Relaxed surfaces of Ce3ZrPtO9 (Fmmm)

Miller indices refer to the conventional cell with roughly a = 5.4 Å, b = 16.2 Å, c = 16.4 Å. A slab's termination, or an adsorbate's site, needn't be the most stable one. Unless it was free, the lattice is the bulk crystal's, which may come from another functional.

A (133) slab with H2O added as an adsorbate (18 Ce, 2 H, 55 O, 6 Pt and 6 Zr atoms), relaxed in r2SCAN with the first 28 atoms held:
87
Lattice="11.4581 0 0 -5.6745 10.0434 0 0 0 23.7023" pbc="T T F"
O 0.511 6.367 6.464
O 5.702 2.749 6.639
Pt 7.677 3.115 6.629
O -1.767 3.154 6.656
O 2 3.271 6.684
O 3.952 6.556 6.746
O -3.603 6.985 6.677
O 1.68 9.839 6.742
O -5.633 9.976 6.674
O -1.763 9.874 6.809
Ce 0.115 4.427 7.409
Ce 1.937 7.621 7.4
Zr 5.732 0.759 7.462
Ce 9.671 1.001 7.476
Ce 1.918 1.083 7.455
Ce 3.922 4.316 7.501
Ce 5.78 7.765 7.48
Zr -2.049 8.01 7.801
Pt 7.82 5.6 8.142
O 7.653 2.017 8.195
O 3.78 2.136 8.239
O -1.643 5.851 8.156
O 3.913 8.868 8.244
O 0.095 2.131 8.278
O 2.014 5.431 8.336
O 5.84 5.528 8.323
O -0.06 8.572 8.292
O -3.792 8.954 8.423
O 5.815 0.933 9.577
O 9.585 1.078 9.786
O 0.008 4.394 9.77
O 4.059 4.47 9.818
O 7.677 4.454 9.85
O 5.852 7.716 9.816
O 2.003 7.761 9.812
O 1.852 0.997 9.94
Pt 3.815 1.03 9.857
O -2.015 7.826 9.888
Zr 5.865 5.715 10.51
Ce 0.061 2.175 10.644
Ce 7.658 2.19 10.604
Ce -1.819 5.536 10.594
Ce 1.974 5.612 10.562
Zr -3.808 8.765 10.648
Ce 0.048 8.838 10.599
Ce 3.851 8.887 10.584
O 4.031 6.597 11.269
O 7.641 6.696 11.312
O 7.669 -0.001 11.384
O 5.763 3.153 11.425
Pt 3.794 3.314 11.443
O 0.045 6.662 11.357
O -1.995 9.874 11.428
O 5.771 9.946 11.364
O -1.783 3.247 11.454
O 1.802 3.561 11.582
O 5.851 5.443 12.681
O -3.799 8.818 12.823
O 0.013 8.97 12.842
O 7.681 2.245 12.933
O -1.902 5.55 12.884
O 2.101 5.857 12.986
O 3.676 8.585 13.027
Pt 5.681 8.788 13.014
O 0.335 2.344 13.244
O 3.529 2.318 13.172
Zr 4.145 6.434 13.375
Ce 3.706 0.013 13.748
Ce 5.797 3.279 13.717
Zr 1.969 3.89 13.734
Ce 7.717 6.596 13.684
Ce -1.866 3.374 13.762
Ce 0.034 6.858 13.795
Ce 1.905 10.001 13.778
O 5.697 1.166 14.442
O 0.207 4.708 14.427
O 3.906 4.68 14.432
O 9.581 1.301 14.513
O 7.683 4.449 14.504
O 5.653 7.417 14.497
O -1.907 7.782 14.455
Pt 0.107 1.011 14.641
O 1.502 8.175 14.762
O 2.027 0.646 14.959
H 2.28 2.005 15.653
O 2.256 3.016 15.808
H 3.127 3.323 16.084

A (133) slab with H2O added as an adsorbate (18 Ce, 2 H, 55 O, 6 Pt and 6 Zr atoms), relaxed in r2SCAN with the first 28 atoms held:
87
Lattice="11.4581 0 0 -5.6745 10.0434 0 0 0 23.7023" pbc="T T F"
O 0.511 6.367 6.464
O 5.702 2.749 6.639
Pt 7.677 3.115 6.629
O -1.767 3.154 6.656
O 2 3.271 6.684
O 3.952 6.556 6.746
O -3.603 6.985 6.677
O 1.68 9.839 6.742
O -5.633 9.976 6.674
O -1.763 9.874 6.809
Ce 0.115 4.427 7.409
Ce 1.937 7.621 7.4
Zr 5.732 0.759 7.462
Ce 9.671 1.001 7.476
Ce 1.918 1.083 7.455
Ce 3.922 4.316 7.501
Ce 5.78 7.765 7.48
Zr -2.049 8.01 7.801
Pt 7.82 5.6 8.142
O 7.653 2.017 8.195
O 3.78 2.136 8.239
O -1.643 5.851 8.156
O 3.913 8.868 8.244
O 0.095 2.131 8.278
O 2.014 5.431 8.336
O 5.84 5.528 8.323
O -0.06 8.572 8.292
O -3.792 8.954 8.423
O 5.807 0.942 9.59
O 9.587 1.064 9.789
O 0.028 4.38 9.811
O 4.017 4.539 9.759
O 7.722 4.468 9.808
O 2.002 7.743 9.819
O 5.867 7.708 9.827
Pt 3.808 1.021 9.859
O -2.037 7.821 9.897
O 1.84 0.952 9.952
Ce 7.665 2.197 10.571
Ce -1.826 5.534 10.591
Ce 1.963 5.57 10.571
Zr 5.873 5.649 10.567
Zr -3.847 8.77 10.634
Ce 0.051 8.826 10.611
Ce 3.844 8.857 10.575
Ce 0.042 2.172 10.658
O 5.888 3.481 11.303
O 4.041 6.574 11.306
O 9.55 3.279 11.392
Pt 3.916 3.363 11.35
O 0.023 6.671 11.354
O 7.625 6.654 11.374
O -1.982 9.875 11.442
O 5.781 9.884 11.355
O 1.988 10.024 11.385
O 1.917 3.404 11.588
O 7.6 2.227 12.916
O -1.852 5.523 12.93
O 5.778 5.554 12.888
O 2.069 5.807 12.856
O -3.802 8.853 12.876
O 0.007 8.972 12.886
O 3.948 2.245 12.964
O 0.029 2.352 12.964
O 3.674 8.575 13.007
Pt 5.668 8.806 13.025
Zr 3.962 6.416 13.395
Ce 3.771 0.08 13.708
Ce 9.542 3.313 13.707
Zr 1.937 3.53 13.722
Ce -3.66 6.623 13.692
Ce 5.793 3.324 13.759
Ce 0.107 6.766 13.788
Ce 1.908 9.997 13.777
O 0.348 4.544 14.447
O 3.733 4.543 14.386
O 5.704 1.101 14.524
O 9.452 1.171 14.524
O 2.015 1.551 14.507
O 7.687 4.446 14.5
O -1.925 7.783 14.452
Pt 0.024 1.164 14.577
O 5.565 7.589 14.675
O 1.609 7.951 14.67
H 5.551 8.31 15.378
O 5.878 9.845 16.045
H 10.935 0.072 16.73

A (133) slab with H2O added as an adsorbate (18 Ce, 2 H, 55 O, 6 Pt and 6 Zr atoms), relaxed in r2SCAN with the first 28 atoms held:
87
Lattice="11.4581 0 0 -5.6745 10.0434 0 0 0 23.7023" pbc="T T F"
O 0.511 6.367 6.464
O 5.702 2.749 6.639
Pt 7.677 3.115 6.629
O -1.767 3.154 6.656
O 2 3.271 6.684
O 3.952 6.556 6.746
O -3.603 6.985 6.677
O 1.68 9.839 6.742
O -5.633 9.976 6.674
O -1.763 9.874 6.809
Ce 0.115 4.427 7.409
Ce 1.937 7.621 7.4
Zr 5.732 0.759 7.462
Ce 9.671 1.001 7.476
Ce 1.918 1.083 7.455
Ce 3.922 4.316 7.501
Ce 5.78 7.765 7.48
Zr -2.049 8.01 7.801
Pt 7.82 5.6 8.142
O 7.653 2.017 8.195
O 3.78 2.136 8.239
O -1.643 5.851 8.156
O 3.913 8.868 8.244
O 0.095 2.131 8.278
O 2.014 5.431 8.336
O 5.84 5.528 8.323
O -0.06 8.572 8.292
O -3.792 8.954 8.423
O 5.809 0.934 9.586
O 9.586 1.075 9.784
O 0.027 4.377 9.815
O 4.011 4.537 9.76
O 7.73 4.467 9.812
O 2.004 7.74 9.825
O 5.866 7.71 9.822
O 1.843 0.967 9.945
Pt 3.81 1.019 9.856
O -2.034 7.821 9.895
Ce 0.041 2.172 10.648
Ce 7.664 2.194 10.564
Ce -1.826 5.537 10.602
Ce 1.972 5.577 10.59
Zr 5.878 5.641 10.557
Zr -3.853 8.763 10.634
Ce 0.052 8.822 10.604
Ce 3.849 8.858 10.577
Pt 3.902 3.354 11.345
O 5.872 3.432 11.268
O 4.06 6.573 11.303
O 5.771 9.913 11.343
O 9.562 3.28 11.407
O 0.025 6.663 11.366
O 7.626 6.667 11.366
O -1.985 9.871 11.435
O 1.99 10.026 11.38
O 1.903 3.419 11.608
O 5.815 5.49 12.82
O 7.607 2.228 12.916
O -1.87 5.524 12.948
O 2.088 5.828 12.894
O -3.814 8.859 12.864
O 0.005 8.967 12.868
O 3.939 2.234 12.958
O 0.033 2.366 13.015
O 3.663 8.557 13.012
Pt 5.66 8.791 13.006
Zr 4.052 6.41 13.402
Ce 3.769 0.062 13.694
Ce 5.79 3.296 13.749
Ce 9.511 3.335 13.714
Zr 1.955 3.571 13.732
Ce -3.719 6.634 13.705
Ce 0.102 6.775 13.796
Ce 1.899 9.987 13.769
O 3.78 4.534 14.39
O 5.701 1.094 14.516
O 9.451 1.166 14.542
O 2.009 1.562 14.51
O 7.674 4.43 14.52
O 0.364 4.563 14.472
O -1.939 7.818 14.451
Pt 0.023 1.161 14.555
O 5.597 7.524 14.586
O 1.541 8.018 14.724
H 5.673 8.847 15.604
O 5.783 9.74 16.077
H 4.96 9.879 16.562

A (133) slab with NH3 added as an adsorbate (18 Ce, 3 H, 1 N, 54 O, 6 Pt and 6 Zr atoms), relaxed in r2SCAN with the first 28 atoms held:
88
Lattice="11.4581 0 0 -5.6745 10.0434 0 0 0 23.7023" pbc="T T F"
O 0.511 6.367 6.464
O 5.702 2.749 6.639
Pt 7.677 3.115 6.629
O -1.767 3.154 6.656
O 2 3.271 6.684
O 3.952 6.556 6.746
O -3.603 6.985 6.677
O 1.68 9.839 6.742
O -5.633 9.976 6.674
O -1.763 9.874 6.809
Ce 0.115 4.427 7.409
Ce 1.937 7.621 7.4
Zr 5.732 0.759 7.462
Ce 9.671 1.001 7.476
Ce 1.918 1.083 7.455
Ce 3.922 4.316 7.501
Ce 5.78 7.765 7.48
Zr -2.049 8.01 7.801
Pt 7.82 5.6 8.142
O 7.653 2.017 8.195
O 3.78 2.136 8.239
O -1.643 5.851 8.156
O 3.913 8.868 8.244
O 0.095 2.131 8.278
O 2.014 5.431 8.336
O 5.84 5.528 8.323
O -0.06 8.572 8.292
O -3.792 8.954 8.423
O 5.808 0.941 9.589
O 9.584 1.066 9.79
O 0.026 4.381 9.812
O 4.021 4.538 9.761
O 7.719 4.468 9.808
O 2.002 7.742 9.82
O 5.867 7.706 9.826
Pt 3.81 1.021 9.858
O -2.037 7.821 9.896
O 1.842 0.952 9.954
Ce 7.665 2.197 10.571
Ce -1.826 5.534 10.592
Ce 1.964 5.573 10.577
Zr 5.872 5.646 10.563
Zr -3.85 8.771 10.632
Ce 0.052 8.825 10.608
Ce 3.845 8.857 10.577
Ce 0.04 2.174 10.66
O 5.885 3.472 11.306
O 4.043 6.574 11.309
O 9.546 3.282 11.394
Pt 3.911 3.362 11.352
O 0.023 6.67 11.355
O 7.626 6.654 11.373
O -1.977 9.876 11.439
O 5.777 9.885 11.35
O 1.987 10.021 11.386
O 1.915 3.412 11.591
O 7.599 2.223 12.916
O -1.85 5.527 12.934
O 5.782 5.548 12.883
O 2.071 5.823 12.865
O -3.802 8.858 12.869
O 0.004 8.968 12.884
O 3.918 2.246 12.971
O 0.036 2.35 12.955
O 3.672 8.573 13.016
Pt 5.669 8.809 13.023
Zr 3.974 6.417 13.401
Ce 3.774 0.073 13.698
Ce 9.55 3.311 13.708
Zr 1.931 3.509 13.728
Ce -3.667 6.62 13.688
Ce 5.79 3.323 13.755
Ce 0.108 6.765 13.79
Ce 1.905 9.997 13.775
O 0.347 4.538 14.45
O 3.739 4.54 14.384
O 5.694 1.101 14.518
O 9.435 1.17 14.537
O 7.686 4.444 14.498
O -1.935 7.796 14.462
Pt 0.005 1.157 14.61
O 2.007 1.543 14.557
O 5.584 7.602 14.677
O 1.587 7.966 14.689
H 5.603 8.364 15.391
N 5.761 9.85 16.105
H -4.908 9.991 16.731
H 4.932 10.023 16.669

A (133) slab with NH3 added as an adsorbate (18 Ce, 3 H, 1 N, 54 O, 6 Pt and 6 Zr atoms), relaxed in r2SCAN with the first 28 atoms held:
88
Lattice="11.4581 0 0 -5.6745 10.0434 0 0 0 23.7023" pbc="T T F"
O 0.511 6.367 6.464
O 5.702 2.749 6.639
Pt 7.677 3.115 6.629
O -1.767 3.154 6.656
O 2 3.271 6.684
O 3.952 6.556 6.746
O -3.603 6.985 6.677
O 1.68 9.839 6.742
O -5.633 9.976 6.674
O -1.763 9.874 6.809
Ce 0.115 4.427 7.409
Ce 1.937 7.621 7.4
Zr 5.732 0.759 7.462
Ce 9.671 1.001 7.476
Ce 1.918 1.083 7.455
Ce 3.922 4.316 7.501
Ce 5.78 7.765 7.48
Zr -2.049 8.01 7.801
Pt 7.82 5.6 8.142
O 7.653 2.017 8.195
O 3.78 2.136 8.239
O -1.643 5.851 8.156
O 3.913 8.868 8.244
O 0.095 2.131 8.278
O 2.014 5.431 8.336
O 5.84 5.528 8.323
O -0.06 8.572 8.292
O -3.792 8.954 8.423
O 5.809 0.93 9.585
O 9.588 1.072 9.785
O 0.027 4.381 9.816
O 4.015 4.537 9.761
O 7.725 4.47 9.813
O 2.005 7.741 9.824
O 5.867 7.715 9.826
Pt 3.809 1.015 9.854
O -2.034 7.821 9.894
O 1.841 0.96 9.952
Ce 7.666 2.191 10.562
Ce -1.826 5.54 10.601
Ce 1.972 5.58 10.592
Zr 5.88 5.638 10.55
Zr -3.855 8.767 10.637
Ce 0.057 8.82 10.599
Ce 3.854 8.858 10.584
Ce 0.04 2.174 10.657
Pt 3.901 3.348 11.342
O 5.87 3.408 11.261
O 4.06 6.576 11.301
O 9.555 3.286 11.402
O 0.027 6.665 11.365
O 7.626 6.672 11.364
O -1.98 9.867 11.433
O 5.763 9.918 11.367
O 1.997 10.02 11.383
O 1.905 3.427 11.604
O 5.821 5.468 12.79
O 7.609 2.22 12.911
O -1.868 5.533 12.949
O 2.087 5.829 12.902
O -3.812 8.865 12.867
O 0.009 8.968 12.865
O 3.923 2.223 12.954
O 0.035 2.369 12.992
O 3.666 8.55 13.035
Pt 5.662 8.79 13.033
Zr 4.067 6.396 13.397
Ce 3.781 0.05 13.684
Ce 5.791 3.286 13.735
Ce 9.518 3.338 13.704
Zr 1.949 3.574 13.73
Ce -3.733 6.628 13.697
Ce 0.101 6.78 13.796
Ce 1.907 9.987 13.772
O 3.789 4.527 14.385
O 5.704 1.091 14.516
O 7.669 4.428 14.514
O 0.357 4.565 14.476
O -1.939 7.84 14.467
Pt 0.024 1.211 14.603
O 9.447 1.196 14.558
O 2.012 1.593 14.573
O 5.616 7.459 14.564
O 1.519 8.031 14.745
H 5.732 9.009 15.846
N 5.796 9.972 16.21
H 0.84 0.017 16.789
H 10.652 0.101 16.785

A (133) slab (18 Ce, 54 O, 6 Pt and 6 Zr atoms), relaxed in r2SCAN with the first 28 atoms held:
84
Lattice="11.4581 0 0 -5.6745 10.0434 0 0 0 23.7023" pbc="T T F"
O 0.511 6.367 6.464
O 5.702 2.749 6.639
Pt 7.677 3.115 6.629
O -1.767 3.154 6.656
O 2 3.271 6.684
O 3.952 6.556 6.746
O -3.603 6.985 6.677
O 1.68 9.839 6.742
O -5.633 9.976 6.674
O -1.763 9.874 6.809
Ce 0.115 4.427 7.409
Ce 1.937 7.621 7.4
Zr 5.732 0.759 7.462
Ce 9.671 1.001 7.476
Ce 1.918 1.083 7.455
Ce 3.922 4.316 7.501
Ce 5.78 7.765 7.48
Zr -2.049 8.01 7.801
Pt 7.82 5.6 8.142
O 7.653 2.017 8.195
O 3.78 2.136 8.239
O -1.643 5.851 8.156
O 3.913 8.868 8.244
O 0.095 2.131 8.278
O 2.014 5.431 8.336
O 5.84 5.528 8.323
O -0.06 8.572 8.292
O -3.792 8.954 8.423
O 5.809 0.928 9.585
O 9.59 1.075 9.78
O 0.024 4.378 9.809
O 4.012 4.538 9.762
O 7.724 4.471 9.819
O 2.005 7.74 9.829
O 5.867 7.719 9.828
O 1.842 0.965 9.946
Pt 3.81 1.014 9.853
O -2.035 7.821 9.895
Ce 0.038 2.167 10.629
Ce 7.664 2.19 10.568
Ce -1.828 5.541 10.607
Ce 1.971 5.58 10.593
Zr 5.881 5.639 10.551
Zr -3.851 8.765 10.643
Ce 0.057 8.821 10.603
Ce 3.856 8.86 10.589
Pt 3.892 3.346 11.341
O 5.86 3.392 11.253
O 4.065 6.582 11.3
O 9.568 3.282 11.413
O 0.024 6.66 11.367
O 7.621 6.682 11.367
O -1.98 9.866 11.433
O 5.761 9.931 11.374
O 2.004 10.023 11.385
O 1.892 3.431 11.607
O 5.821 5.448 12.773
O 7.605 2.225 12.915
O 2.091 5.829 12.902
O -3.809 8.874 12.871
O 0.012 8.969 12.86
O 3.914 2.226 12.957
O 0.05 2.34 12.997
O -1.884 5.533 12.951
O 3.672 8.552 13.038
Pt 5.667 8.802 13.051
Zr 4.079 6.394 13.393
Ce 3.78 0.042 13.694
Ce 5.785 3.275 13.738
Ce 9.487 3.356 13.719
Zr 1.977 3.596 13.729
Ce -3.748 6.636 13.715
Ce 0.094 6.778 13.795
Ce 1.914 9.973 13.786
O 3.79 4.528 14.387
O 0.353 4.563 14.45
O 5.7 1.09 14.509
O 9.469 1.203 14.537
O 7.662 4.422 14.519
O 5.633 7.417 14.518
O -1.924 7.843 14.451
Pt 0.024 1.242 14.563
O 1.999 1.609 14.558
O 1.524 8.035 14.731
